Relaxed structures from a DFT study of Te on O's site in Al2O3 (R-3c)

They can include metastable forms, forms that only their symmetry keeps from distorting, and reference structures, such as a clean host or a free molecule. Many lattices were held, and may come from another functional. Learned potentials proposed many of the starting structures, and made any amorphous part.

A supercell with the defect (76 Al, 113 O and 1 Te atoms), relaxed in r2SCAN:
190
Lattice="4.7596 10.9917 -4.3321 7.1393 -9.6178 -4.3321 -11.8989 -1.374 -4.3321" pbc="T T T"
Al -0.001 -0.001 -11.067
Al 0.055 -2.727 -10.648
Al -2.374 1.378 -10.602
Al 2.377 1.38 -10.584
O -3.058 -5.449 -9.922
O -2.974 -2.789 -9.871
O -0.754 -4.177 -9.843
O 1.671 -2.851 -9.751
O -0.693 -1.254 -9.768
O -3.298 0.027 -9.763
O -0.727 1.258 -9.75
O -3.127 2.852 -9.758
O 4.028 -1.253 -9.725
O 1.47 0.005 -9.74
O 6.211 0.01 -9.726
O 4.025 1.268 -9.738
O 1.642 2.845 -9.74
O -0.97 4.055 -9.691
O -3.139 5.376 -9.715
Al 0.12 -5.598 -8.93
Al 2.392 -1.364 -8.895
Al 7.136 -1.373 -8.902
Al -2.348 -1.313 -8.934
Al 0.007 2.715 -8.879
Al -4.762 2.771 -8.915
Al 4.749 2.755 -8.911
Al -2.441 6.874 -8.853
Al -1.858 -4.027 -8.511
Al -4.758 0.078 -8.46
Al -4.778 -8.301 -8.424
Al 2.404 -4.104 -8.425
Al 0.028 -0.001 -8.42
Al 4.768 0.004 -8.41
Al 9.526 -0.011 -8.424
Al -2.389 4.114 -8.401
Al 2.378 4.12 -8.416
Al -4.773 8.262 -8.421
O -3.843 -9.644 -7.585
O -6.43 -8.374 -7.585
O -1.663 -8.352 -7.581
O -4.035 -6.867 -7.632
O 0.775 -6.787 -7.598
O -1.336 -5.548 -7.63
O 3.298 -5.498 -7.585
O 0.752 -4.223 -7.589
O 5.485 -4.248 -7.595
Te -3.931 -4.059 -7.587
O 3.123 -2.629 -7.574
O 7.869 -2.638 -7.605
O -1.482 -2.505 -7.624
O 0.971 -1.351 -7.571
O 5.688 -1.366 -7.581
O 10.475 -1.395 -7.619
O -6.406 -0.094 -7.579
O -1.617 -0.068 -7.581
O 3.129 -0.101 -7.565
O 7.869 -0.108 -7.593
O -4.022 1.527 -7.592
O 0.739 1.482 -7.576
O 5.492 1.488 -7.572
O 10.247 1.475 -7.58
O -1.457 2.743 -7.566
O 3.303 2.747 -7.584
O 8.053 2.744 -7.593
O -6.207 2.758 -7.594
O -4.029 4.019 -7.583
O 0.723 3.998 -7.565
O 5.481 4.009 -7.591
O -6.371 5.613 -7.616
O 3.111 5.612 -7.582
O -3.851 6.887 -7.568
O 0.921 6.868 -7.559
O -6.406 8.14 -7.59
O -4.035 9.739 -7.574
O -6.319 -5.546 -7.53
O -6.518 -2.558 -7.528
O -3.802 -1.167 -7.536
O -1.674 5.593 -7.54
O -1.677 8.154 -7.518
Al -2.42 -6.865 -6.759
Al 9.524 -2.78 -6.804
Al 7.146 1.369 -6.756
Al 4.755 5.495 -6.756
Al -7.198 -6.9 -6.744
Al 2.388 -6.876 -6.733
Al 0.08 -2.711 -6.707
Al 4.767 -2.749 -6.746
Al -7.115 1.39 -6.745
Al -2.374 1.389 -6.737
Al 2.388 1.377 -6.739
Al -4.743 5.498 -6.743
Al -0.008 5.488 -6.73
Al -2.394 9.636 -6.714
Al -4.934 -2.255 -6.643
Al 0.004 -5.501 -6.262
Al 4.723 -5.504 -6.283
Al 7.173 -1.383 -6.259
Al -9.49 2.697 -6.313
Al -4.734 2.745 -6.275
Al 4.762 2.747 -6.268
Al 2.381 6.867 -6.261
Al 7.133 6.875 -6.259
Al 2.371 -9.62 -6.228
Al 2.413 -1.356 -6.245
Al -7.29 -1.333 -6.233
Al -2.336 -1.321 -6.229
Al 0.003 2.747 -6.249
Al -2.376 6.885 -6.23
Al -4.911 -5.541 -6.04
O 6.368 -5.682 -5.473
O 6.177 -2.794 -5.501
O -10.451 1.349 -5.453
O 4.027 -9.733 -5.41
O 6.397 -8.156 -5.415
O 1.647 -8.13 -5.406
O -0.924 -6.869 -5.429
O 3.827 -6.874 -5.418
O 1.644 -5.606 -5.423
O -0.75 -3.996 -5.44
O 4.016 -4.024 -5.42
O -8.106 -2.739 -5.39
O 1.471 -2.739 -5.411
O -10.266 -1.483 -5.41
O -0.701 -1.469 -5.401
O 4.04 -1.482 -5.395
O -7.905 0.14 -5.403
O -3.107 0.144 -5.392
O 1.66 0.117 -5.411
O 6.435 0.1 -5.392
O -5.672 1.384 -5.418
O -0.912 1.375 -5.408
O 3.847 1.376 -5.412
O -7.841 2.616 -5.442
O -3.101 2.644 -5.421
O 1.662 2.633 -5.424
O 6.412 2.647 -5.422
O -5.434 4.225 -5.428
O -0.727 4.229 -5.415
O 4.039 4.227 -5.439
O -3.295 5.506 -5.406
O 1.458 5.493 -5.424
O 6.214 5.497 -5.43
O -0.727 6.757 -5.407
O 4.038 6.756 -5.436
O 1.649 8.353 -5.415
O 6.398 8.358 -5.428
O 3.832 9.614 -5.42
O -3.129 -5.664 -5.333
O -3.308 -2.599 -5.294
O -5.619 -1.369 -5.318
O -5.571 -3.993 -5.246
Al 7.172 -4.273 -4.801
Al 4.744 -8.254 -4.577
Al -2.406 -4.1 -4.573
Al 2.378 -4.125 -4.572
Al -9.549 0.008 -4.563
Al 0.012 0.009 -4.564
Al 4.757 0.008 -4.566
Al -2.375 4.12 -4.581
Al 2.392 4.128 -4.603
Al 4.757 8.236 -4.601
Al -4.759 0.055 -4.514
Al 2.365 -6.877 -4.096
Al 4.772 -2.774 -4.067
Al -0.013 -2.746 -4.08
Al -7.157 1.357 -4.081
Al -2.373 1.373 -4.093
Al 2.37 1.385 -4.1
Al 0.001 5.484 -4.102
Al 4.777 5.502 -4.118
Al -4.79 -2.76 -4.025
O 0.912 -4.12 -3.263
O 0.719 1.254 -3.26
O -1.661 2.848 -3.264
O 3.128 2.854 -3.266
O 0.919 4.088 -3.294
O 3.138 5.372 -3.313
O 3.07 -5.396 -3.249
O -1.651 -2.859 -3.239
O 3.098 -2.86 -3.245
O 0.719 -1.265 -3.246
O -4.064 -1.245 -3.212
O -6.231 0.029 -3.213
O -1.464 -0.004 -3.247
O 3.248 0.028 -3.23
O -4.021 1.269 -3.236
Al -2.393 -1.373 -2.406
Al 2.351 -1.385 -2.408
Al -0.008 2.727 -2.435
Al -0.013 -0.009 -1.923
